Relaxed structures: I41/amd Sn(100) on P63/mmc Zr2InN(0001)

1 cell of Sn(100) on 2 of Zr2InN(0001), with [001] along [11-20]; the film is strained by +3.1% and −2.5% in the plane and +0.5% along its normal. The learned potential PET-MAD placed the film on the substrate, for up to three pairs of terminations. DFT then relaxed up to 6 Å on each side of the interface, with the rest of the substrate held and the rest of the film rigid, and the same atoms of each slab alone.

The interface (In4N4Sn8Zr8), relaxed in r2SCAN+rVV10:
24
Lattice="3.2854 0 0 0 5.6905 0 0 0 38.4" pbc="T T F"
In 3.281 1.886 7.377
In 1.638 4.731 7.377
Zr 1.64 0.948 9.871
Zr 3.283 3.793 9.871
N 3.285 0 11.093
N 1.642 2.845 11.093
Zr 0 1.897 12.364
Zr 1.643 4.742 12.364
In 1.643 0.948 14.832
In 0 3.794 14.832
Zr 0.001 1.905 17.306
Zr 1.643 4.75 17.306
N 1.643 2.844 18.54
N 0.001 5.69 18.54
Zr 1.641 0.942 19.821
Zr 0.002 3.787 19.821
Sn 0.033 1.901 22.21
Sn 1.611 4.746 22.21
Sn 2.983 1.909 25.088
Sn 1.945 4.755 25.088
Sn 0.23 1.897 28.023
Sn 1.415 4.745 28.022
Sn 3.155 1.902 30.984
Sn 1.778 4.745 30.982

The strained slab of I41/amd Sn(100) alone (Sn8), relaxed in r2SCAN+rVV10:
8
Lattice="3.2854 0 0 0 5.6905 0 0 0 22.4" pbc="T T F"
Sn 0.092 1.906 6.822
Sn 1.55 4.752 6.822
Sn 3.154 1.906 9.713
Sn 1.774 4.751 9.713
Sn 0.228 1.904 12.669
Sn 1.413 4.752 12.669
Sn 3.153 1.91 15.63
Sn 1.776 4.753 15.628
